Relaxed structures from a DFT study of P at the coincidence interface of Ir(111) with Ta-terminated WC-type TaN(0001)

They can include metastable forms and reference structures, such as a clean host or a free molecule. Learned potentials proposed many of the starting structures, and made any amorphous part.

A periodic cell (Ir95N39PTa52), relaxed in r2SCAN with the first 42 atoms held:
187
Lattice="10.8748 0 0 -5.4374 9.4178 0 -5.4374 3.1393 24.319" pbc="T T T"
N 0.795 2.905 20.418
N 3.692 3.577 20.423
N -1.303 5.081 20.423
N 1.629 5.771 20.401
N -6.347 6.482 20.418
N -0.437 7.926 20.418
N 2.497 8.655 20.423
N -4.267 4.31 20.462
N -3.405 7.219 20.454
N -5.475 9.406 20.454
N -2.546 10.105 20.454
N 0.405 10.814 20.462
N -7.564 11.607 20.462
Ta 5.283 3.018 21.908
Ta -2.583 3.983 21.908
Ta 0.355 4.648 21.879
Ta 3.238 5.229 21.879
Ta -4.751 5.972 21.906
Ta -1.693 6.804 21.905
Ta 1.294 7.435 21.879
Ta -6.691 8.131 21.905
Ta -3.809 8.91 21.89
Ta -0.793 9.563 21.906
Ta -8.689 10.312 21.908
Ta -5.882 11.196 21.906
Ta -3.043 11.796 21.905
Ir 1.629 5.771 24.042
Ir 0.355 3.316 24.122
Ir 3.125 3.526 24.098
Ir -1.063 5.597 24.098
Ir -6.483 5.896 24.122
Ir -5.123 8.137 24.125
Ir 0.139 8.101 24.122
Ir -8.05 8.189 24.098
Ir -2.482 8.158 24.125
Ir -3.821 10.435 24.125
Ir -3.694 5.772 24.177
Ir -6.584 10.38 24.177
Ir -1.148 10.579 24.177
Ir -2.432 3.304 24.312
Ir -5.079 3.487 24.312
Ir -9.352 10.521 24.312
Ir 3.054 1.801 2.13
Ir 5.76 1.819 2.094
Ir 0.316 1.895 2.139
Ir 8.462 1.873 2.097
Ir -1.088 4.209 2.108
Ir 1.679 4.193 2.098
Ir 4.375 4.159 2.104
Ir 7.067 4.182 2.1
Ir -2.479 6.536 2.134
Ir 0.277 6.531 2.095
Ir 5.678 6.532 2.139
Ir 3.001 6.565 2.091
Ir -1.03 8.866 2.135
Ir 1.682 8.921 2.098
Ir 4.389 8.954 2.132
Ir -3.784 8.904 2.202
Ir 4.404 1.044 4.33
Ir 7.121 1.05 4.308
Ir -1.046 1.064 4.328
Ir -2.408 3.421 4.317
Ir 0.316 3.423 4.331
Ir 3.031 3.407 4.33
Ir 5.744 3.398 4.314
Ir 4.365 5.747 4.326
Ir -3.789 5.752 4.338
Ir -1.05 5.767 4.336
Ir 1.663 5.76 4.314
Ir 0.323 8.108 4.32
Ir 3.028 8.107 4.322
Ir 1.677 1.062 4.363
Ir -5.138 8.107 4.358
Ir -2.401 8.109 4.36
Ir -1.02 2.611 6.519
Ir 4.393 2.643 6.539
Ir 7.134 2.622 6.511
Ir -2.368 4.97 6.544
Ir 5.767 4.971 6.549
Ir 1.668 7.303 6.542
Ir -5.115 9.674 6.546
Ir 0.319 9.696 6.525
Ir 3.037 9.652 6.515
Ir 1.69 2.631 6.567
Ir 0.331 4.961 6.575
Ir 3.032 4.978 6.573
Ir -3.744 7.323 6.55
Ir -1.016 7.331 6.564
Ir 4.39 7.3 6.551
Ir -2.386 9.699 6.555
Ir 8.539 1.755 8.702
Ir 5.793 1.881 8.722
Ir -3.684 4.194 8.742
Ir -2.356 6.558 8.744
Ir 4.431 8.841 8.732
Ir -3.729 8.891 8.748
Ir 1.654 8.873 8.709
Ir 0.365 1.788 8.768
Ir 3.095 1.838 8.796
Ir -1.013 4.111 8.773
Ir 1.712 4.173 8.81
Ir 4.415 4.229 8.769
Ir -5.067 6.532 8.776
Ir 0.318 6.507 8.803
Ir 3.025 6.563 8.788
Ir -1.027 8.917 8.775
P 1.688 10.431 10.548
Ir -2.426 3.122 10.978
Ir 5.8 3.691 10.958
Ir -3.572 5.775 11.018
Ir -2.413 8.218 11.015
Ir -6.382 10.334 10.963
Ir -3.689 10.474 11.046
Ir 0.422 3.295 11.104
Ir 3.172 3.513 11.132
Ir -1.015 5.482 11.114
Ir 4.332 5.978 11.101
Ir 0.073 7.91 11.144
Ir -5.035 8.083 11.054
Ir 2.717 8.283 11.13
Ir -0.713 10.63 11.113
Ir 1.65 5.772 11.189
Ta 2.01 10.4 13.127
Ta -0.534 1.8 13.297
Ta 2.318 2.39 13.305
Ta 5.196 3.046 13.312
Ta -2.626 3.981 13.301
Ta 0.319 4.655 13.333
Ta 3.218 5.238 13.336
Ta -4.782 5.965 13.264
Ta -1.734 6.798 13.274
Ta 1.281 7.462 13.335
Ta 4.149 8.175 13.265
Ta -3.845 8.915 13.286
Ta -0.922 9.542 13.341
N -2.199 2.19 14.698
N -4.316 4.326 14.743
N -3.444 7.225 14.722
N 2.46 8.704 14.725
N -5.522 9.429 14.729
N 0.325 10.825 14.727
N 0.743 2.909 14.788
N 3.646 3.589 14.795
N -1.344 5.083 14.776
N 1.596 5.786 14.805
N 4.5 6.505 14.761
N -0.475 7.933 14.787
N -2.6 10.118 14.759
Ta -6.766 8.21 16.147
Ta 2.016 10.376 16.121
Ta 2.427 2.391 16.175
Ta 5.354 3.113 16.167
Ta -2.605 3.853 16.158
Ta 0.335 4.58 16.181
Ta 3.268 5.296 16.18
Ta -4.691 6.02 16.153
Ta -1.757 6.744 16.161
Ta 1.187 7.476 16.176
Ta -3.847 8.919 16.155
Ta -0.908 9.633 16.174
Ta -5.939 11.103 16.158
N 0.765 2.878 17.601
N 3.698 3.591 17.604
N -4.26 4.325 17.598
N -1.339 5.057 17.598
N 1.606 5.779 17.601
N -6.339 6.507 17.592
N -3.422 7.224 17.593
N -0.486 7.947 17.6
N 2.452 8.693 17.584
N -5.505 9.408 17.592
N -2.576 10.116 17.602
N 0.363 10.841 17.594
N -7.604 11.579 17.587
Ta 5.379 3.105 19.038
Ta -2.578 3.849 19.035
Ta 0.356 4.573 19.023
Ta 3.287 5.286 19.022
Ta -4.67 6.012 19.03
Ta -1.738 6.742 19.029
Ta 1.208 7.466 19.02
Ta -6.743 8.196 19.024
Ta -3.822 8.913 19.032
Ta -0.883 9.629 19.034
Ta 2.045 10.367 19.027
Ta -5.913 11.1 19.03
Ta -2.983 11.804 19.033

A periodic cell (Ir95N39PTa52), relaxed in r2SCAN with the first 42 atoms held:
187
Lattice="10.8748 0 0 -5.4374 9.4178 0 -5.4374 3.1393 24.319" pbc="T T T"
N 0.795 2.905 20.418
N 3.692 3.577 20.423
N -1.303 5.081 20.423
N 1.629 5.771 20.401
N -6.347 6.482 20.418
N -0.437 7.926 20.418
N 2.497 8.655 20.423
N -4.267 4.31 20.462
N -3.405 7.219 20.454
N -5.475 9.406 20.454
N -2.546 10.105 20.454
N 0.405 10.814 20.462
N -7.564 11.607 20.462
Ta 5.283 3.018 21.908
Ta -2.583 3.983 21.908
Ta 0.355 4.648 21.879
Ta 3.238 5.229 21.879
Ta -4.751 5.972 21.906
Ta -1.693 6.804 21.905
Ta 1.294 7.435 21.879
Ta -6.691 8.131 21.905
Ta -3.809 8.91 21.89
Ta -0.793 9.563 21.906
Ta -8.689 10.312 21.908
Ta -5.882 11.196 21.906
Ta -3.043 11.796 21.905
Ir 1.629 5.771 24.042
Ir 0.355 3.316 24.122
Ir 3.125 3.526 24.098
Ir -1.063 5.597 24.098
Ir -6.483 5.896 24.122
Ir -5.123 8.137 24.125
Ir 0.139 8.101 24.122
Ir -8.05 8.189 24.098
Ir -2.482 8.158 24.125
Ir -3.821 10.435 24.125
Ir -3.694 5.772 24.177
Ir -6.584 10.38 24.177
Ir -1.148 10.579 24.177
Ir -2.432 3.304 24.312
Ir -5.079 3.487 24.312
Ir -9.352 10.521 24.312
Ir 3.023 1.806 2.136
Ir 5.73 1.823 2.096
Ir 0.283 1.899 2.14
Ir 8.43 1.877 2.097
Ir -1.112 4.211 2.111
Ir 1.65 4.199 2.091
Ir 4.345 4.166 2.103
Ir 7.036 4.188 2.097
Ir -2.504 6.54 2.134
Ir 0.254 6.534 2.091
Ir 5.65 6.54 2.137
Ir 2.974 6.572 2.093
Ir -1.054 8.867 2.137
Ir 1.655 8.925 2.103
Ir 4.362 8.963 2.131
Ir -3.809 8.908 2.204
Ir 4.358 1.049 4.335
Ir -1.094 1.071 4.331
Ir 7.073 1.055 4.31
Ir -2.459 3.425 4.318
Ir 0.264 3.429 4.336
Ir 2.979 3.412 4.332
Ir 5.69 3.404 4.313
Ir -3.835 5.76 4.326
Ir -1.091 5.778 4.336
Ir 1.621 5.77 4.322
Ir 4.319 5.758 4.322
Ir 0.284 8.113 4.323
Ir 2.983 8.117 4.326
Ir 1.63 1.066 4.363
Ir -5.184 8.113 4.36
Ir -2.444 8.116 4.361
Ir -1.096 2.612 6.533
Ir 4.319 2.643 6.549
Ir 7.071 2.633 6.498
Ir -2.426 4.986 6.527
Ir 5.708 4.989 6.531
Ir -3.801 7.332 6.55
Ir -5.177 9.682 6.548
Ir 0.261 9.706 6.54
Ir 2.969 9.657 6.532
Ir 1.62 2.636 6.564
Ir 0.275 4.965 6.571
Ir 2.972 4.989 6.569
Ir -1.068 7.334 6.551
Ir 1.614 7.329 6.579
Ir 4.33 7.317 6.559
Ir -2.447 9.702 6.562
Ir 8.424 1.78 8.696
Ir 5.729 1.923 8.685
Ir 4.354 4.247 8.742
Ir 7.13 4.209 8.703
Ir -2.417 6.567 8.741
Ir -3.802 8.906 8.75
Ir 0.239 1.805 8.753
Ir 3.034 1.828 8.837
Ir -1.078 4.133 8.773
Ir 1.645 4.175 8.806
Ir 0.26 6.51 8.796
Ir 2.963 6.579 8.808
Ir 5.748 6.556 8.775
Ir -1.092 8.905 8.761
Ir 1.559 8.934 8.785
Ir 4.334 8.881 8.757
Ir -2.533 3.214 10.912
Ir 5.75 3.641 10.879
Ir -3.684 5.773 10.996
Ir -5.152 8.096 11.043
Ir -2.472 8.229 11.046
Ir -6.687 10.353 11.013
Ir -3.952 10.423 11.024
Ir 0.302 3.315 11.07
Ir 3.117 3.514 11.088
Ir -1.093 5.51 11.125
Ir 4.297 5.926 11.081
Ir 0.085 7.889 11.102
Ir 2.718 8.203 11.106
Ir 0.765 10.443 11.132
P -1.6 10.701 11.13
Ir 1.587 5.753 11.205
Ta 2.186 10.355 13.242
Ta -0.426 1.748 13.283
Ta 2.39 2.368 13.311
Ta 5.34 3.011 13.296
Ta -2.548 3.973 13.286
Ta 0.343 4.643 13.333
Ta 3.241 5.211 13.331
Ta -4.745 5.973 13.277
Ta -1.682 6.832 13.278
Ta 1.316 7.449 13.33
Ta 4.182 8.133 13.276
Ta -3.824 8.897 13.291
Ta -0.788 9.57 13.254
N -2.113 2.193 14.73
N -4.261 4.307 14.724
N -3.406 7.221 14.731
N -5.478 9.403 14.736
N -2.551 10.105 14.735
N 0.416 10.816 14.733
N 0.8 2.898 14.783
N 3.705 3.564 14.767
N -1.296 5.088 14.778
N 1.631 5.774 14.798
N 4.531 6.481 14.773
N -0.438 7.943 14.765
N 2.504 8.686 14.756
Ta -0.871 9.631 16.148
Ta 2.064 10.37 16.145
Ta 2.471 2.382 16.168
Ta 5.396 3.102 16.158
Ta -2.557 3.851 16.156
Ta 0.375 4.575 16.179
Ta 3.303 5.283 16.177
Ta -4.656 6.008 16.157
Ta -1.723 6.745 16.159
Ta 1.22 7.472 16.172
Ta -6.731 8.194 16.157
Ta -3.808 8.911 16.153
Ta -5.895 11.098 16.159
N 0.795 2.873 17.598
N 3.727 3.583 17.598
N -4.233 4.318 17.596
N -1.312 5.055 17.596
N 1.631 5.775 17.598
N -6.315 6.498 17.594
N -3.397 7.219 17.593
N -0.462 7.949 17.592
N 2.478 8.683 17.592
N -5.478 9.401 17.594
N -2.546 10.11 17.594
N 0.385 10.837 17.592
N -7.571 11.578 17.593
Ta 5.393 3.103 19.036
Ta -2.563 3.848 19.035
Ta 0.37 4.571 19.021
Ta 3.299 5.282 19.021
Ta -4.657 6.009 19.03
Ta -1.724 6.74 19.028
Ta 1.219 7.464 19.019
Ta -6.73 8.193 19.027
Ta -3.808 8.91 19.031
Ta -0.87 9.627 19.029
Ta -8.816 10.365 19.033
Ta -5.897 11.097 19.031
Ta -2.969 11.801 19.03

A periodic cell (Ir95N39PTa52), relaxed in r2SCAN with the first 42 atoms held:
187
Lattice="10.8748 0 0 -5.4374 9.4178 0 -5.4374 3.1393 24.319" pbc="T T T"
N 0.795 2.905 20.418
N 3.692 3.577 20.423
N -1.303 5.081 20.423
N 1.629 5.771 20.401
N -6.347 6.482 20.418
N -0.437 7.926 20.418
N 2.497 8.655 20.423
N -4.267 4.31 20.462
N -3.405 7.219 20.454
N -5.475 9.406 20.454
N -2.546 10.105 20.454
N 0.405 10.814 20.462
N -7.564 11.607 20.462
Ta 5.283 3.018 21.908
Ta -2.583 3.983 21.908
Ta 0.355 4.648 21.879
Ta 3.238 5.229 21.879
Ta -4.751 5.972 21.906
Ta -1.693 6.804 21.905
Ta 1.294 7.435 21.879
Ta -6.691 8.131 21.905
Ta -3.809 8.91 21.89
Ta -0.793 9.563 21.906
Ta -8.689 10.312 21.908
Ta -5.882 11.196 21.906
Ta -3.043 11.796 21.905
Ir 1.629 5.771 24.042
Ir 0.355 3.316 24.122
Ir 3.125 3.526 24.098
Ir -1.063 5.597 24.098
Ir -6.483 5.896 24.122
Ir -5.123 8.137 24.125
Ir 0.139 8.101 24.122
Ir -8.05 8.189 24.098
Ir -2.482 8.158 24.125
Ir -3.821 10.435 24.125
Ir -3.694 5.772 24.177
Ir -6.584 10.38 24.177
Ir -1.148 10.579 24.177
Ir -2.432 3.304 24.312
Ir -5.079 3.487 24.312
Ir -9.352 10.521 24.312
Ir 3.011 1.795 2.131
Ir 5.714 1.811 2.1
Ir 0.268 1.891 2.137
Ir 8.413 1.867 2.095
Ir -1.137 4.208 2.1
Ir 1.635 4.19 2.089
Ir 4.334 4.154 2.094
Ir 7.02 4.179 2.092
Ir -2.517 6.531 2.128
Ir 0.243 6.528 2.087
Ir 5.639 6.534 2.131
Ir 2.966 6.566 2.086
Ir -1.067 8.855 2.136
Ir 1.64 8.914 2.097
Ir 4.349 8.954 2.129
Ir -3.82 8.901 2.203
Ir 4.332 1.035 4.331
Ir 7.05 1.041 4.301
Ir -1.11 1.065 4.327
Ir -2.473 3.41 4.309
Ir 0.248 3.429 4.324
Ir 2.953 3.407 4.322
Ir 5.667 3.395 4.311
Ir -3.841 5.744 4.318
Ir 4.303 5.745 4.312
Ir -1.104 5.761 4.325
Ir 1.608 5.757 4.299
Ir 0.267 8.091 4.326
Ir 2.97 8.103 4.322
Ir 1.6 1.06 4.358
Ir -5.197 8.101 4.354
Ir -2.459 8.104 4.355
Ir -1.126 2.6 6.532
Ir 4.29 2.623 6.519
Ir 7.03 2.604 6.501
Ir -2.446 4.967 6.52
Ir 5.688 4.961 6.503
Ir -3.825 7.314 6.538
Ir 4.308 7.301 6.545
Ir -5.211 9.664 6.537
Ir -2.485 9.68 6.543
Ir 0.221 9.675 6.526
Ir 2.923 9.661 6.501
Ir 1.578 2.628 6.559
Ir 0.253 4.969 6.57
Ir 2.954 4.978 6.557
Ir -1.105 7.324 6.565
Ir 1.591 7.314 6.571
Ir 2.896 1.823 8.729
Ir 5.603 1.843 8.698
Ir 8.362 1.772 8.701
Ir -1.101 4.142 8.748
Ir 4.327 4.184 8.719
Ir 7.086 4.178 8.679
Ir 5.695 6.472 8.714
Ir 4.278 8.857 8.718
Ir 0.208 1.801 8.757
Ir 1.626 4.176 8.811
Ir -2.47 6.527 8.756
Ir 0.229 6.519 8.809
Ir 2.95 6.534 8.801
Ir -3.872 8.839 8.784
Ir -1.182 8.918 8.794
Ir 1.537 8.887 8.756
P -5.357 8.355 10.661
Ir 5.775 3.481 10.824
Ir -2.429 3.273 10.896
Ir 1.406 10.485 10.894
Ir -2.496 8.036 11.033
Ir -6.697 10.332 11.021
Ir -1.274 10.649 11.028
Ir 0.52 3.264 11.145
Ir -1 5.526 11.122
Ir -3.636 5.627 11.076
Ir 0.062 8.071 11.133
Ir -3.991 10.251 11.099
Ir 3.249 3.778 11.191
Ir 1.618 5.799 11.169
Ir 4.562 6.308 11.194
Ir 2.645 8.206 11.184
Ta 2.431 2.414 13.25
Ta -0.426 1.766 13.295
Ta 5.292 3.058 13.264
Ta -2.525 3.989 13.298
Ta 0.371 4.652 13.334
Ta 3.288 5.295 13.332
Ta -4.682 6.02 13.327
Ta -1.656 6.822 13.296
Ta 1.304 7.457 13.35
Ta -6.656 8.186 13.291
Ta -3.744 8.93 13.302
Ta -0.753 9.606 13.285
Ta 2.211 10.328 13.279
N -2.098 2.201 14.742
N -4.231 4.343 14.739
N -5.442 9.438 14.747
N -2.528 10.112 14.724
N 0.417 10.838 14.735
N 0.819 2.914 14.771
N 3.717 3.603 14.756
N -1.276 5.091 14.785
N 1.654 5.786 14.807
N 4.566 6.511 14.789
N -3.366 7.23 14.761
N -0.415 7.951 14.785
N 2.53 8.678 14.771
Ta 2.487 2.396 16.151
Ta 5.411 3.118 16.151
Ta -2.545 3.858 16.164
Ta 0.393 4.582 16.18
Ta 3.32 5.298 16.178
Ta -4.634 6.024 16.176
Ta -1.701 6.752 16.172
Ta 1.24 7.478 16.184
Ta -6.707 8.209 16.167
Ta -3.787 8.921 16.161
Ta -0.852 9.642 16.16
Ta 2.077 10.381 16.158
Ta -5.876 11.11 16.164
N 0.809 2.88 17.595
N 3.737 3.592 17.593
N -4.222 4.325 17.602
N -1.299 5.06 17.602
N 1.644 5.781 17.603
N -6.305 6.508 17.603
N -3.382 7.23 17.605
N -0.449 7.956 17.601
N 2.492 8.691 17.6
N -5.463 9.41 17.6
N -2.535 10.123 17.595
N 0.395 10.849 17.596
N -7.56 11.585 17.599
Ta 5.398 3.107 19.035
Ta -2.557 3.851 19.039
Ta 0.377 4.574 19.022
Ta 3.305 5.285 19.022
Ta -4.65 6.013 19.036
Ta -1.717 6.744 19.033
Ta 1.226 7.468 19.023
Ta -6.723 8.197 19.032
Ta -3.801 8.916 19.035
Ta -0.864 9.633 19.032
Ta -8.809 10.37 19.037
Ta -5.89 11.101 19.033
Ta -2.963 11.805 19.026

A periodic cell (Ir95N39PTa52), relaxed in r2SCAN with the first 42 atoms held:
187
Lattice="10.8748 0 0 -5.4374 9.4178 0 -5.4374 3.1393 24.319" pbc="T T T"
N 0.795 2.905 20.418
N 3.692 3.577 20.423
N -1.303 5.081 20.423
N 1.629 5.771 20.401
N -6.347 6.482 20.418
N -0.437 7.926 20.418
N 2.497 8.655 20.423
N -4.267 4.31 20.462
N -3.405 7.219 20.454
N -5.475 9.406 20.454
N -2.546 10.105 20.454
N 0.405 10.814 20.462
N -7.564 11.607 20.462
Ta 5.283 3.018 21.908
Ta -2.583 3.983 21.908
Ta 0.355 4.648 21.879
Ta 3.238 5.229 21.879
Ta -4.751 5.972 21.906
Ta -1.693 6.804 21.905
Ta 1.294 7.435 21.879
Ta -6.691 8.131 21.905
Ta -3.809 8.91 21.89
Ta -0.793 9.563 21.906
Ta -8.689 10.312 21.908
Ta -5.882 11.196 21.906
Ta -3.043 11.796 21.905
Ir 1.629 5.771 24.042
Ir 0.355 3.316 24.122
Ir 3.125 3.526 24.098
Ir -1.063 5.597 24.098
Ir -6.483 5.896 24.122
Ir -5.123 8.137 24.125
Ir 0.139 8.101 24.122
Ir -8.05 8.189 24.098
Ir -2.482 8.158 24.125
Ir -3.821 10.435 24.125
Ir -3.694 5.772 24.177
Ir -6.584 10.38 24.177
Ir -1.148 10.579 24.177
Ir -2.432 3.304 24.312
Ir -5.079 3.487 24.312
Ir -9.352 10.521 24.312
Ir 3.055 1.816 2.126
Ir 5.759 1.838 2.096
Ir 0.318 1.91 2.142
Ir 8.462 1.893 2.095
Ir -1.09 4.23 2.102
Ir 1.678 4.211 2.087
Ir 4.372 4.177 2.103
Ir 7.063 4.202 2.099
Ir -2.479 6.554 2.132
Ir 0.281 6.551 2.09
Ir 3.002 6.584 2.088
Ir 5.678 6.551 2.141
Ir -1.028 8.884 2.135
Ir 1.685 8.941 2.096
Ir 4.389 8.973 2.133
Ir -3.782 8.92 2.205
Ir -1.041 1.095 4.336
Ir 4.404 1.074 4.324
Ir 7.124 1.08 4.309
Ir 3.019 3.436 4.329
Ir 5.737 3.427 4.313
Ir -2.408 3.451 4.312
Ir 0.314 3.458 4.317
Ir -3.787 5.78 4.333
Ir -1.046 5.796 4.33
Ir 1.667 5.792 4.303
Ir 4.364 5.776 4.324
Ir 0.33 8.137 4.32
Ir 3.032 8.136 4.322
Ir 1.673 1.086 4.361
Ir -5.136 8.13 4.36
Ir -2.397 8.136 4.361
Ir -1.026 2.656 6.527
Ir 4.377 2.68 6.529
Ir 7.123 2.666 6.507
Ir -2.362 5.02 6.538
Ir 5.767 5.01 6.537
Ir -5.113 9.709 6.548
Ir -2.387 9.726 6.55
Ir 0.313 9.736 6.524
Ir 3.049 9.706 6.507
Ir 1.67 2.662 6.556
Ir 0.341 5.007 6.556
Ir 3.032 5.018 6.57
Ir 4.394 7.338 6.556
Ir -3.736 7.361 6.557
Ir -1.007 7.375 6.554
Ir 1.676 7.365 6.556
Ir 8.512 1.837 8.687
Ir 5.735 1.941 8.693
Ir -3.677 4.255 8.72
Ir -2.353 6.609 8.741
Ir 4.433 8.895 8.729
Ir 1.71 8.999 8.693
Ir 0.323 1.825 8.788
Ir 3.037 1.874 8.754
Ir -0.986 4.204 8.751
Ir 1.71 4.218 8.794
Ir 4.421 4.274 8.758
Ir -5.064 6.584 8.78
Ir 0.348 6.595 8.825
Ir 3.04 6.608 8.787
Ir -3.731 8.938 8.759
Ir -0.981 8.983 8.818
Ir 1.593 10.664 10.846
Ir -2.293 3.328 10.891
Ir 5.85 3.612 10.932
P 0.07 7.844 10.852
Ir -3.593 5.79 11.02
Ir -4.964 8.121 11.05
Ir -6.653 10.274 11.031
Ir -3.762 10.468 11.032
Ir -1.034 10.709 11.037
Ir 0.445 3.344 11.087
Ir 4.347 6.065 11.13
Ir -2.268 8.218 11.09
Ir 3.195 3.588 11.154
Ir -0.935 5.661 11.15
Ir 1.711 5.676 11.18
Ir 2.472 8.217 11.161
Ta 4.121 8.118 13.234
Ta -0.499 1.761 13.267
Ta 2.354 2.367 13.294
Ta 5.245 2.998 13.294
Ta -2.643 3.939 13.287
Ta 0.315 4.612 13.347
Ta 3.222 5.213 13.337
Ta -4.779 5.945 13.28
Ta -1.818 6.75 13.337
Ta 1.155 7.399 13.31
Ta -3.859 8.905 13.293
Ta -0.901 9.528 13.287
Ta 2.093 10.25 13.276
N -2.174 2.148 14.716
N -4.311 4.293 14.745
N -3.466 7.199 14.749
N 2.432 8.613 14.745
N -5.52 9.391 14.718
N -2.582 10.094 14.744
N 0.346 10.787 14.736
N 0.755 2.882 14.779
N 3.664 3.559 14.78
N -1.358 5.045 14.789
N 1.585 5.754 14.796
N 4.495 6.474 14.763
N -0.511 7.902 14.792
Ta -6.77 8.175 16.142
Ta 2.434 2.37 16.167
Ta 5.359 3.085 16.163
Ta -2.601 3.822 16.161
Ta 0.334 4.551 16.184
Ta 3.265 5.269 16.177
Ta -4.697 5.993 16.162
Ta -1.766 6.718 16.18
Ta 1.177 7.443 16.171
Ta -3.848 8.899 16.156
Ta -0.907 9.61 16.165
Ta 2.019 10.341 16.15
Ta -5.935 11.077 16.153
N 0.767 2.859 17.598
N 3.7 3.573 17.6
N -4.26 4.306 17.599
N -1.34 5.036 17.602
N 1.604 5.762 17.599
N -6.343 6.489 17.593
N -3.427 7.209 17.6
N -0.487 7.932 17.601
N 2.451 8.664 17.588
N -5.507 9.389 17.589
N -2.574 10.101 17.598
N 0.359 10.823 17.597
N -7.598 11.56 17.594
Ta 5.379 3.096 19.038
Ta -2.577 3.839 19.038
Ta 0.356 4.564 19.023
Ta 3.286 5.276 19.021
Ta -4.671 6.003 19.033
Ta -1.739 6.733 19.034
Ta 1.206 7.456 19.02
Ta -6.744 8.186 19.024
Ta -3.823 8.905 19.033
Ta -0.883 9.62 19.034
Ta 2.046 10.356 19.033
Ta -5.911 11.09 19.03
Ta -2.983 11.795 19.031
